Relaxed structures: Fm-3m TiN(100) on R-3m Sb(0001)

9 cells of TiN(100) on 5 of Sb(0001), with [001] along [1-210]; the film is strained by +2.3% and −1.6% in the plane and +0.1% along its normal. The learned potential PET-MAD placed the film on the substrate, for up to three pairs of terminations. DFT then relaxed up to 6 Å on each side of the interface, with the rest of the substrate held and the rest of the film rigid, and the same atoms of each slab alone.

The strained slab of Fm-3m TiN(100) alone (54 N and 54 Ti atoms), relaxed in r2SCAN+rVV10:
108
Lattice="4.3296 0 0 -2.1648 18.7479 0 0 0 24" pbc="T T F"
N -0.004 1.765 6.69
N 2.16 3.849 6.69
N -0.005 5.932 6.69
N 2.16 8.015 6.69
N -0.004 10.098 6.69
N 2.16 12.181 6.69
N -0.004 14.264 6.69
N 2.16 16.347 6.69
N -0.005 18.43 6.69
Ti 2.16 1.766 6.859
Ti -0.004 3.849 6.859
Ti 2.161 5.932 6.859
Ti -0.005 8.015 6.859
Ti 2.16 10.098 6.859
Ti -0.004 12.181 6.859
Ti 2.16 14.264 6.859
Ti -0.005 16.347 6.859
Ti 2.16 18.43 6.859
N 2.16 1.766 8.83
N -0.004 3.849 8.83
N 2.161 5.932 8.83
N -0.005 8.015 8.83
N 2.16 10.098 8.83
N -0.004 12.181 8.83
N 2.161 14.264 8.83
N -0.004 16.347 8.83
N 2.16 18.43 8.83
Ti -0.004 1.766 8.875
Ti 2.161 3.849 8.875
Ti -0.004 5.932 8.875
Ti 2.16 8.015 8.875
Ti -0.004 10.098 8.875
Ti 2.161 12.181 8.875
Ti -0.004 14.264 8.875
Ti 2.161 16.347 8.875
Ti -0.004 18.431 8.875
Ti 2.161 1.765 10.924
Ti -0.004 3.849 10.924
Ti 2.161 5.932 10.924
Ti -0.004 8.015 10.924
Ti 2.161 10.098 10.924
Ti -0.004 12.181 10.924
Ti 2.161 14.264 10.924
Ti -0.004 16.347 10.924
Ti 2.16 18.43 10.924
N -0.004 1.766 10.977
N 2.16 3.849 10.977
N -0.004 5.932 10.977
N 2.161 8.015 10.977
N -0.005 10.098 10.977
N 2.161 12.181 10.977
N -0.005 14.264 10.977
N 2.161 16.347 10.977
N -0.005 18.43 10.977
N 2.162 1.765 13.043
N -0.003 3.849 13.043
N 2.162 5.932 13.043
N -0.003 8.015 13.043
N 2.162 10.098 13.043
N -0.003 12.181 13.043
N 2.162 14.264 13.043
N -0.003 16.347 13.043
N 2.162 18.43 13.043
Ti -0.005 1.766 13.073
Ti 2.159 3.849 13.073
Ti -0.005 5.933 13.073
Ti 2.159 8.016 13.073
Ti -0.005 10.099 13.073
Ti 2.159 12.182 13.073
Ti -0.005 14.265 13.073
Ti 2.159 16.348 13.073
Ti -0.005 18.431 13.073
N -0.002 1.764 15.172
Ti 2.161 1.764 15.151
Ti -0.004 3.847 15.151
N 2.162 3.847 15.172
N -0.002 5.93 15.172
Ti 2.161 5.93 15.151
Ti -0.004 8.013 15.151
N 2.163 8.013 15.172
N -0.002 10.096 15.172
Ti 2.161 10.096 15.151
Ti -0.004 12.18 15.151
N 2.163 12.179 15.172
N -0.002 14.263 15.172
Ti 2.161 14.263 15.151
Ti -0.004 16.346 15.151
N 2.162 16.346 15.172
N -0.002 18.429 15.172
Ti 2.161 18.429 15.151
Ti -0.001 1.764 17.149
Ti 2.163 3.847 17.149
Ti -0.001 5.93 17.149
Ti 2.163 8.013 17.149
Ti -0.001 10.096 17.149
Ti 2.163 12.179 17.149
Ti -0.001 14.262 17.149
Ti 2.163 16.345 17.149
Ti -0.001 18.428 17.149
N 2.164 1.765 17.329
N -0.001 3.849 17.329
N 2.164 5.932 17.329
N 0 8.015 17.329
N 2.164 10.098 17.329
N -0.001 12.181 17.329
N 2.164 14.264 17.329
N 0 16.347 17.329
N 2.164 18.43 17.329
